Relaxed structures: C2/m CuNbO3(110) on Fm-3m KBr(100)

1 cell of CuNbO3(110) on 2 of KBr(100), with [001] along [001]; the film is strained by +3.6% and −2.4% in the plane and −0.4% along its normal. The learned potential PET-MAD placed the film on the substrate, for up to three pairs of terminations. DFT then relaxed up to 6 Å on each side of the interface, with the rest of the substrate held and the rest of the film rigid, and the same atoms of each slab alone.

The interface (12 Br, 16 Cu, 12 K, 16 Nb and 48 O atoms), relaxed in r2SCAN+rVV10:
104
Lattice="4.6282 4.6282 0 -4.6282 4.6282 0 0 0 56" pbc="T T F"
Br 0 4.626 6.537
Br 0 9.254 6.537
K -2.313 2.314 6.554
K -2.313 6.942 6.554
Br 2.309 2.313 9.818
K -4.617 4.636 9.808
K 0.012 4.636 9.808
Br 2.309 6.941 9.818
Br 0 0 13.088
K -2.314 2.314 13.088
K 2.314 2.314 13.088
Br 0 4.628 13.088
K 0 0 16.361
Br -2.314 2.314 16.361
Br 2.314 2.314 16.361
K 0 4.628 16.361
K -2.307 2.383 19.571
Br 0.079 4.634 19.601
Br 4.566 4.64 19.722
K -2.3 6.877 19.67
Br -2.279 2.636 22.673
K 0.217 4.674 22.832
K 4.416 4.758 23.177
Br -2.173 6.719 23.541
O 1.823 4.894 24.908
O -3.425 4.48 25.653
O 0.447 2.644 26.025
O -0.761 5.377 26.185
Nb -2.587 5.969 26.226
Nb 0.984 4.557 26.392
Cu -0.317 8.593 26.441
Cu -1.109 2.01 26.806
O 2.726 3.3 26.997
O 1.853 6.087 27.414
O -2.867 5.858 28.146
O 0.847 4.037 28.573
Cu 0.093 0.737 28.794
Nb 2.595 2.943 29.054
O -0.317 6.793 29.094
Cu -0.711 3.372 29.214
Nb 1.44 6.033 29.384
O 3.142 4.738 29.521
O -2.272 2.851 29.923
O 1.89 2.348 30.689
O 0.89 5.246 31.085
O -4.129 4.771 31.857
O -0.286 2.943 32.322
Nb 1.318 1.64 32.411
Cu 3.564 4.295 32.585
O -1.505 5.54 32.699
Nb 0.2 4.808 32.77
Cu -1.87 2.32 33.033
O 2.004 3.643 33.228
O 1.099 6.403 33.621
O 1.054 1.608 34.422
O 0.151 4.366 34.815
Cu -0.609 1.065 35.005
Nb 1.953 3.205 35.275
O -0.974 7.087 35.339
Cu -1.416 3.725 35.454
Nb 0.829 6.368 35.634
O 2.443 5.066 35.721
O -2.973 3.234 36.179
O 1.267 2.763 36.96
O 0.267 5.662 37.356
O -0.124 0.558 38.129
O -0.909 3.359 38.593
Nb 0.695 2.055 38.682
Cu 2.941 4.711 38.856
Nb -0.423 5.223 39.041
O -2.128 5.955 38.97
Cu -2.493 2.735 39.304
O 1.381 4.059 39.499
O 0.476 6.818 39.892
O 0.431 2.024 40.693
O -0.472 4.781 41.086
Cu -1.232 1.481 41.276
Nb 1.33 3.62 41.546
O -1.597 7.503 41.61
Cu -2.039 4.141 41.725
Nb 0.206 6.783 41.905
O 1.819 5.481 41.992
O -3.596 3.65 42.45
O 0.643 3.178 43.231
O -0.356 6.077 43.627
O -0.813 0.976 44.439
O -1.614 3.693 44.707
Nb 0.115 2.42 44.965
Cu 2.221 5.113 45.089
Nb -1.084 5.437 45.228
O -2.788 6.266 45.23
Cu 1.397 7.758 45.379
O 0.665 4.445 45.727
O -0.301 7.355 45.989
O -0.356 2.454 46.929
O -1.207 5.215 47.286
Cu 2.579 6.553 47.521
Nb -0.505 7.279 47.849
Cu -2.818 4.623 47.909
Nb 0.514 3.971 47.999
O 2.282 3.098 48.148
O 0.974 5.952 48.283
O 0.234 8.742 48.602
O -0.288 3.643 49.472

The strained slab of C2/m CuNbO3(110) alone (16 Cu, 16 Nb and 48 O atoms), relaxed in r2SCAN+rVV10:
80
Lattice="4.6282 4.6282 0 -4.6282 4.6282 0 0 0 38.4" pbc="T T F"
O 1.795 4.782 6.881
O -3.34 4.311 7.77
O 0.529 2.478 8.077
O -0.775 5.335 8.217
Nb 0.981 4.463 8.347
Nb -2.62 5.789 8.502
Cu -0.299 8.492 8.48
Cu -1.054 1.849 8.838
O 2.728 3.203 9.056
O 1.88 5.958 9.418
O -2.811 5.705 10.371
O 0.847 3.972 10.622
Cu 0.112 0.664 10.943
Nb 2.599 2.972 11.121
O -0.324 6.771 11.112
Cu -0.715 3.318 11.244
Nb 1.397 5.988 11.387
O 3.135 4.723 11.635
O -2.302 2.811 11.886
O 1.88 2.352 12.735
O 0.881 5.25 13.13
O -4.138 4.775 13.903
O -0.296 2.947 14.367
Nb 1.308 1.644 14.456
Cu 3.555 4.299 14.631
O -1.514 5.543 14.745
Nb 0.191 4.811 14.816
Cu -1.879 2.324 15.079
O 1.995 3.647 15.274
O 1.089 6.407 15.667
O 1.045 1.612 16.468
O 0.141 4.37 16.861
Cu -0.618 1.069 17.05
Nb 1.944 3.209 17.32
O -0.984 7.091 17.385
Cu -1.425 3.729 17.5
Nb 0.819 6.371 17.679
O 2.433 5.069 17.766
O -2.982 3.238 18.224
O 1.257 2.767 19.006
O 0.258 5.665 19.401
O -0.133 0.562 20.174
O -0.919 3.362 20.638
Nb 0.685 2.059 20.727
Cu 2.932 4.715 20.902
O -2.137 5.959 21.016
Nb -0.433 5.227 21.087
Cu -2.502 2.739 21.35
O 1.372 4.063 21.545
O 0.466 6.822 21.938
O 0.421 2.028 22.738
O -0.482 4.785 23.132
Cu -1.241 1.484 23.321
Nb 1.32 3.624 23.591
O -1.607 7.506 23.656
Cu -2.048 4.145 23.771
O 1.81 5.485 24.037
Nb 0.196 6.787 23.95
O -3.605 3.653 24.495
O 0.634 3.182 25.277
O -0.366 6.081 25.672
O -0.822 0.98 26.484
O -1.623 3.697 26.752
Nb 0.105 2.424 27.01
Cu 2.211 5.117 27.134
Nb -1.094 5.441 27.273
O -2.798 6.27 27.275
Cu 1.388 7.761 27.424
O 0.655 4.449 27.772
O -0.31 7.359 28.034
O -0.365 2.458 28.974
O -1.216 5.218 29.332
Cu 2.57 6.557 29.567
Nb -0.515 7.283 29.894
Nb 0.504 3.975 30.044
Cu -2.828 4.627 29.954
O 2.273 3.102 30.194
O 0.965 5.956 30.329
O 0.224 8.746 30.648
O -0.297 3.647 31.518

The interface (12 Br, 16 Cu, 12 K, 16 Nb and 48 O atoms), relaxed in r2SCAN+rVV10:
104
Lattice="4.6282 4.6282 0 -4.6282 4.6282 0 0 0 57.6" pbc="T T F"
K -2.313 2.314 7.085
Br 0 4.626 7.068
K -2.313 6.942 7.085
Br 0 9.254 7.068
Br 2.309 2.313 10.35
K -4.617 4.636 10.339
K 0.012 4.636 10.339
Br 2.309 6.941 10.35
Br 0 0 13.62
K -2.314 2.314 13.62
K 2.314 2.314 13.62
Br 0 4.628 13.62
K 0 0 16.892
Br -2.314 2.314 16.892
Br 2.314 2.314 16.892
K 0 4.628 16.892
K -2.285 2.298 20.089
Br 0.002 9.212 20.131
Br 0.007 4.638 20.22
K 2.289 2.292 20.255
Br -2.199 2.291 23.229
K 0.033 9.128 23.382
K 0.038 4.669 23.582
Br 2.243 2.275 23.84
O -4.288 4.955 25.913
Cu -1.995 2.146 26.005
O -0.325 2.999 26.134
O 1.005 5.923 26.157
Cu 3.442 4.27 26.555
Nb 1.337 1.646 26.718
O -1.623 5.422 26.773
O 1.885 3.548 27.145
Nb 0.145 4.623 27.068
O 0.782 1.435 28.493
O -0.042 4.535 28.986
O -0.523 8.516 29.735
Nb 0.258 0.797 30.235
O -1.351 2.117 30.152
Cu 2.532 3.431 30.437
O -2.543 4.725 30.514
Nb -0.848 3.977 30.607
Cu 1.717 6.096 30.899
O 0.951 2.809 31.059
O 0.039 5.567 31.46
O -0.006 0.773 32.261
O -0.909 3.53 32.654
Cu 2.959 4.858 32.844
Nb 0.893 2.369 33.114
O -2.034 6.252 33.178
Cu -2.476 2.89 33.293
Nb -0.231 5.532 33.473
O 1.383 4.23 33.56
O 0.595 7.027 34.018
O 0.206 1.928 34.799
O -0.793 4.826 35.195
O 3.444 4.351 35.968
O -1.97 2.523 36.432
Nb -0.366 1.22 36.521
Cu 1.881 3.875 36.696
O -3.188 5.119 36.809
Nb -1.483 4.387 36.88
Cu 1.075 6.528 37.143
O 0.321 3.223 37.339
O -0.584 5.983 37.731
O -0.629 1.188 38.532
O -1.532 3.946 38.925
Cu 2.336 5.273 39.115
O 1.971 2.039 39.449
Nb 0.27 2.785 39.385
Cu -3.099 3.305 39.564
Nb -0.855 5.947 39.744
O 0.759 4.645 39.831
O -0.028 7.442 40.289
O -0.417 2.343 41.07
O -1.416 5.242 41.466
O 2.821 4.766 42.239
O -2.593 2.938 42.703
Nb -0.989 1.635 42.792
Cu 1.258 4.29 42.967
O 0.817 0.907 43.08
Nb -2.106 4.803 43.151
Cu 0.452 6.943 43.414
O -0.302 3.639 43.609
O -1.208 6.398 44.002
O -1.252 1.604 44.803
O -2.159 4.359 45.195
Cu 1.7 5.697 45.376
Nb -0.363 3.195 45.645
O 1.325 2.446 45.766
Cu -3.752 3.763 45.817
Nb -1.448 6.396 46.001
O 0.129 5.058 46.117
O -0.699 7.938 46.533
O -1.165 2.665 47.309
O -2.018 5.691 47.724
Nb -1.32 2.412 49.184
O -3.139 3.527 49.445
O 0.39 1.6 49.537
Nb -2.497 5.428 49.486
O 2.366 5.583 49.68
Cu 0.744 4.878 49.937
Cu -0.083 7.38 49.981
O -0.89 4.106 50.05
O -1.656 6.666 50.522

The strained slab of C2/m CuNbO3(110) alone (16 Cu, 16 Nb and 48 O atoms), relaxed in r2SCAN+rVV10:
80
Lattice="4.6282 4.6282 0 -4.6282 4.6282 0 0 0 38.4" pbc="T T F"
O 0.442 0.518 6.804
O -0.334 3.046 7.317
Cu 3.499 4.437 7.339
Cu -1.958 2.326 7.552
O -1.585 5.627 7.685
Nb 1.281 1.768 7.805
O 1.885 3.702 7.751
O 1.074 6.277 7.886
Nb 0.09 4.796 8.137
O 0.871 1.512 9.616
O -0.091 4.488 10.007
O -0.532 8.548 10.785
O -1.345 2.121 11.229
Nb 0.26 0.812 11.306
Cu 2.537 3.455 11.516
O -2.544 4.717 11.606
Nb -0.85 3.983 11.68
Cu 1.716 6.103 11.958
O 0.956 2.828 12.134
O 0.041 5.579 12.527
O -0.004 0.784 13.328
O -0.907 3.541 13.721
Cu 2.961 4.869 13.911
Nb 0.895 2.38 14.18
O -2.032 6.263 14.245
Cu -2.474 2.901 14.36
Nb -0.229 5.543 14.539
O 1.385 4.241 14.626
O 0.597 7.038 15.085
O 0.208 1.939 15.866
O -0.791 4.837 16.262
O 3.446 4.362 17.034
O -1.968 2.534 17.499
Nb -0.364 1.231 17.587
Cu 1.883 3.886 17.762
Nb -1.481 4.398 17.947
O -3.186 5.13 17.876
Cu 1.077 6.539 18.21
O 0.323 3.234 18.405
O -0.582 5.994 18.798
O -0.627 1.199 19.599
O -1.53 3.957 19.992
Cu 2.338 5.284 20.182
O 1.973 2.05 20.516
Nb 0.272 2.796 20.451
Cu -3.097 3.316 20.631
Nb -0.853 5.958 20.811
O 0.761 4.656 20.897
O -0.026 7.453 21.356
O -0.415 2.354 22.137
O -1.414 5.253 22.533
O 2.823 4.777 23.305
O -2.591 2.95 23.77
Nb -0.987 1.646 23.858
Cu 1.26 4.302 24.033
O 0.819 0.918 24.147
Nb -2.104 4.814 24.218
Cu 0.454 6.954 24.481
O -0.3 3.65 24.676
O -1.206 6.409 25.069
O -1.25 1.615 25.87
O -2.156 4.371 26.262
Cu 1.702 5.708 26.443
Nb -0.361 3.206 26.712
O 1.327 2.457 26.833
Cu -3.75 3.774 26.884
Nb -1.446 6.407 27.068
O 0.131 5.069 27.184
O -0.697 7.949 27.6
O -1.163 2.676 28.376
O -2.016 5.702 28.791
Nb -1.318 2.423 30.251
O -3.137 3.539 30.512
O 0.392 1.611 30.604
Nb -2.495 5.439 30.552
O 2.368 5.594 30.747
Cu 0.746 4.889 31.004
Cu -0.081 7.391 31.047
O -0.888 4.117 31.117
O -1.654 6.677 31.588
